Relaxed surfaces of InAs2La2SbSm (P4/nmm)

Miller indices refer to the conventional cell with roughly a = 4.4 Å, c = 21.6 Å. A slab's termination, or an adsorbate's site, needn't be the most stable one. Unless it was free, the lattice is the bulk crystal's, which may come from another functional.

A (001) slab (4 As, 2 In, 4 La, 2 Sb and 2 Sm atoms), relaxed in RPBE:
14
Lattice="4.4452 0 0 0 4.4452 0 0 0 34.3963" pbc="T T F"
Sb 1.111 1.111 7.74
Sm 3.334 3.334 8.12
La 1.111 1.111 11.048
As 3.334 3.334 11.063
As 1.111 1.111 14.082
La 3.334 3.334 14.132
In 1.111 1.111 16.806
In 3.334 3.334 17.591
La 1.111 1.111 20.265
As 3.334 3.334 20.315
As 1.111 1.111 23.333
La 3.334 3.334 23.348
Sm 1.111 1.111 26.277
Sb 3.334 3.334 26.656

A (001) slab with H added as an adsorbate (8 As, 1 H, 4 In, 8 La, 4 Sb and 4 Sm atoms), relaxed in RPBE with the first 14 atoms held:
29
Lattice="4.4452 4.4452 0 -4.4452 4.4452 0 0 0 34.3963" pbc="T T F"
Sb 1.111 1.111 6.49
Sb 1.111 5.557 6.49
Sm -1.111 3.334 6.87
Sm 3.334 3.334 6.87
La 1.111 1.111 9.798
As -1.111 3.334 9.813
As 3.334 3.334 9.813
La 1.111 5.557 9.798
As 1.111 1.111 12.832
As 1.111 5.557 12.832
La -1.111 3.334 12.882
La 3.334 3.334 12.882
In 1.111 1.111 15.556
In 1.111 5.557 15.556
In -1.111 3.333 16.312
In -1.111 7.777 16.319
La 1.108 1.107 18.995
As -1.111 3.332 19.027
La 1.115 5.553 18.995
As -1.111 7.772 19.038
La -1.111 3.341 22.036
As 1.092 1.11 22.083
As 1.131 5.555 22.083
La -1.111 7.764 22.061
Sm 0.99 1.136 24.987
Sm 1.233 5.582 24.987
Sb -1.111 3.534 25.421
Sb -1.111 7.701 25.403
H -1.111 1.691 25.987

A (001) slab with H added as an adsorbate (8 As, 1 H, 4 In, 8 La, 4 Sb and 4 Sm atoms), relaxed in RPBE with the first 14 atoms held:
29
Lattice="4.4452 4.4452 0 -4.4452 4.4452 0 0 0 34.3963" pbc="T T F"
Sb 1.111 1.111 6.49
Sb 1.111 5.557 6.49
Sm -1.111 3.334 6.87
Sm 3.334 3.334 6.87
La 1.111 1.111 9.798
As -1.111 3.334 9.813
As 3.334 3.334 9.813
La 1.111 5.557 9.798
As 1.111 1.111 12.832
As 1.111 5.557 12.832
La -1.111 3.334 12.882
La 3.334 3.334 12.882
In 1.111 1.111 15.556
In 1.111 5.557 15.556
In -1.111 3.334 16.316
In 3.334 3.334 16.316
As -1.109 3.334 19.033
As 3.332 3.334 19.033
La -3.334 5.554 18.99
La 1.111 5.559 18.99
La -1.104 3.334 22.047
La 3.327 3.334 22.047
As -3.334 5.542 22.081
As 1.111 5.571 22.081
Sm -3.334 5.477 24.992
Sm 1.111 5.636 24.992
Sb -1.031 3.334 25.422
Sb 3.254 3.334 25.422
H -3.334 3.334 25.831

A (001) slab with H added as an adsorbate (8 As, 1 H, 4 In, 8 La, 4 Sb and 4 Sm atoms), relaxed in RPBE with the first 14 atoms held:
29
Lattice="4.4452 4.4452 0 -4.4452 4.4452 0 0 0 34.3963" pbc="T T F"
Sb 1.111 1.111 6.49
Sb 1.111 5.557 6.49
Sm -1.111 3.334 6.87
Sm 3.334 3.334 6.87
La 1.111 1.111 9.798
As -1.111 3.334 9.813
As 3.334 3.334 9.813
La 1.111 5.557 9.798
As 1.111 1.111 12.832
As 1.111 5.557 12.832
La -1.111 3.334 12.882
La 3.334 3.334 12.882
In 1.111 1.111 15.556
In 1.111 5.557 15.556
In -1.11 3.338 16.326
In 3.333 3.335 16.318
La 1.125 1.136 19.017
As -1.104 3.352 19.046
As 3.347 3.358 19.032
La 1.118 5.574 18.97
La 3.363 3.375 22.042
As 1.122 1.134 22.096
La -1.11 3.346 22.072
As 1.107 5.563 22.056
Sm 1.068 5.511 24.922
Sm 1.051 1.062 25.021
Sb -1.157 3.298 25.405
Sb -1.166 7.712 25.417
H 4.157 4.262 26.612

A (001) slab with H added as an adsorbate (8 As, 1 H, 4 In, 8 La, 4 Sb and 4 Sm atoms), relaxed in RPBE with the first 14 atoms held:
29
Lattice="4.4452 4.4452 0 -4.4452 4.4452 0 0 0 34.3963" pbc="T T F"
Sb 1.111 1.111 6.49
Sb 1.111 5.557 6.49
Sm -1.111 3.334 6.87
Sm 3.334 3.334 6.87
La 1.111 1.111 9.798
As -1.111 3.334 9.813
As 3.334 3.334 9.813
La 1.111 5.557 9.798
As 1.111 1.111 12.832
As 1.111 5.557 12.832
La -1.111 3.334 12.882
La 3.334 3.334 12.882
In 1.111 1.111 15.556
In 1.111 5.557 15.556
In -1.111 3.334 16.319
In 3.334 3.334 16.319
La 1.111 1.111 18.967
As -1.111 3.334 19.032
As 3.334 3.334 19.037
La 1.111 5.557 18.967
La -1.111 3.334 22.049
La 3.334 3.334 22.001
As 1.111 1.111 22.067
As 1.111 5.557 22.067
Sm 1.111 1.111 24.933
Sm 1.111 5.557 24.933
Sb -1.111 3.334 25.385
Sb 3.334 3.334 25.522
H 3.334 3.334 27.244

A (001) slab with CO added as an adsorbate (8 As, 1 C, 4 In, 8 La, 1 O, 4 Sb and 4 Sm atoms), relaxed in RPBE with the first 14 atoms held:
30
Lattice="4.4452 4.4452 0 -4.4452 4.4452 0 0 0 34.3963" pbc="T T F"
Sb 1.111 1.111 6.49
Sb 1.111 5.557 6.49
Sm -1.111 3.334 6.87
Sm 3.334 3.334 6.87
La 1.111 1.111 9.798
As -1.111 3.334 9.813
As 3.334 3.334 9.813
La 1.111 5.557 9.798
As 1.111 1.111 12.832
As 1.111 5.557 12.832
La -1.111 3.334 12.882
La 3.334 3.334 12.882
In 1.111 1.111 15.556
In 1.111 5.557 15.556
In -1.11 3.334 16.336
In -1.11 7.779 16.336
La -3.327 5.557 19.015
La 1.118 5.557 19.018
As -1.104 3.334 19.058
As -1.104 7.779 19.058
La -1.103 3.334 22.103
As -3.326 5.557 22.097
As 1.12 5.557 22.063
La -1.103 7.779 22.103
Sm -3.325 5.557 25.029
Sm 1.12 5.557 25.077
Sb -1.103 3.334 25.432
Sb -1.103 7.779 25.432
C 1.097 5.557 27.735
O 1.086 5.557 28.879

A (001) slab with CO added as an adsorbate (8 As, 1 C, 4 In, 8 La, 1 O, 4 Sb and 4 Sm atoms), relaxed in RPBE with the first 14 atoms held:
30
Lattice="4.4452 4.4452 0 -4.4452 4.4452 0 0 0 34.3963" pbc="T T F"
Sb 1.111 1.111 6.49
Sb 1.111 5.557 6.49
Sm -1.111 3.334 6.87
Sm 3.334 3.334 6.87
La 1.111 1.111 9.798
As -1.111 3.334 9.813
As 3.334 3.334 9.813
La 1.111 5.557 9.798
As 1.111 1.111 12.832
As 1.111 5.557 12.832
La -1.111 3.334 12.882
La 3.334 3.334 12.882
In 1.111 1.111 15.556
In 1.111 5.557 15.556
In -1.111 3.332 16.333
In -1.111 7.778 16.333
La -3.334 5.547 19.008
La 1.111 5.547 19.005
As -1.111 3.325 19.055
As -1.111 7.77 19.055
La -1.111 3.322 22.09
As -3.334 5.545 22.088
As 1.111 5.545 22.083
La -1.111 7.768 22.09
Sm -3.334 5.543 25.031
Sm 1.111 5.543 25.016
Sb -1.111 3.32 25.413
Sb -1.112 7.765 25.413
O -3.337 5.294 28.989
C -3.339 4.981 30.085
